HfAs2O6F2 (P-3m1)

This crystal was built from HfP2O6F2 (P-3m1; itself a constructed crystal) by replacing P by As. Relaxed with rVV10 (VASP) in place of rVV10 (our DFT code), this cell has proportions that differ by 2%, so its geometry is uncertain.

Method
We optimised the atoms and lattice with plane-wave HSE06+D3 in VASP, keeping the symmetry. We then ran r2SCAN+rVV10 (VASP) on the result. For comparison we relaxed it with r2SCAN+D3(BJ) (our DFT code) and the machine-learned potential SevenNet-l3i5+D3(BJ).

Computing times, on virtual CPUs of a shared AMD EPYC server
Method | k-points | One run
HSE06+D3 (VASP) | 3×3×3 | not given
r2SCAN+D3(BJ) (our DFT code) | 6×6×5 | 35 s on 1 CPU
r2SCAN+rVV10 (VASP) | 6×6×5 | not given
TASK (VASP) | 6×6×5 | not given
RS-DDH (our DFT code) | 3×3×3 | 45 s on 1 CPU
HSE06+BSE (VASP) | 6×6×5 | not given
SevenNet-l3i5+D3(BJ) | n/a | under 1 s on 1 CPU
One run is the wall time to compute the 11-atom cell from scratch, at fixed geometry with those k-points, plus any analysis of its bands, orbitals and charges, which differs between methods. One run of RS-DDH (our DFT code) leaves out the run for its permittivity. Semilocal runs correct the energies, forces and stresses of HSE06+D3 (VASP) for a coarse k-mesh, and a single run's time leaves them out. The time of a method with +BSE in its name includes its semilocal bands and screening, but not the run whose gap it borrows.

HSE06+D3 (VASP): In tests on layered crystals, this functional mostly had a layer's own lattice within 1%, but put the layers 2 to 3% too far apart. The HSE06+D3 k-mesh is coarse, which can put its gap about 0.05 eV off.

Structure
data_HfAs2O6F2
_symmetry_space_group_name_H-M 'P-3m1'
_symmetry_Int_Tables_number 164
_cell_length_a 5.643
_cell_length_b 5.643
_cell_length_c 6.113
_cell_angle_alpha 90
_cell_angle_beta 90
_cell_angle_gamma 120
loop_
_atom_site_label
_atom_site_fract_x
_atom_site_fract_y
_atom_site_fract_z
O1 0.1697 0.3394 0.1941
F1 0.6667 0.3333 0.4594
As1 0.3333 0.6667 0.2619
Hf1 0 0 0

Hf has 6 O at 2.04 Å; As has 1 F at 1.70 and 3 O at 1.65 Å.

Properties
Property | HSE06+D3 | r2SCAN+D3(BJ) | SevenNet-l3i5+D3(BJ) | r2SCAN+rVV10
Band gap (eV) | 5.91 | 4.64 | n/a | 4.58
Formation energy (eV/atom) | n/a | −2.230 | −2.053 | n/a
Volume per atom (Å³) | 15.32 | 14.74 | 15.35 | n/a
Harmonic-mean electron mass (m_e) | n/a | 0.526 | n/a | n/a
Highest TO phonon at Γ (cm⁻¹) | 1061 | 1033 | 997 | n/a

In HSE06+D3 the gap is direct; the valence edge is mainly O p. The hybrid RS-DDH in our DFT code disagrees on the band gap, giving 7.76 eV. Excitons were added by the Bethe-Salpeter equation (HSE06+BSE, in VASP), on r2SCAN bands moved rigidly to the gap of HSE06+D3. In tests, such excitons' binding energies lay 10 to 90% above those of published calculations. The ions are held still. In a polar crystal their screening weakens the real binding, at times severalfold if it is well under 1 eV. The equation's k-mesh and limited bands can put its refractive index 5% off, or 10% near the absorption edge. HSE06's gap is often 1 to 3 eV too narrow in a wide-gap crystal, and about 1 eV in a thin film, which puts the excitons too low by as much, and an index up to 15% too high. In HSE06+BSE, the lowest direct exciton's binding energy is 1.51 eV, the lowest bright exciton's energy is 4.88 eV and the mean refractive index at 589 nm is 1.73. The binding energy counts from the smallest direct gap, and that exciton is dark or weak.

Stability
At 0 K, HSE06+D3 finds it unstable, with imaginary vibration at the zone centre (down to 43i cm⁻¹).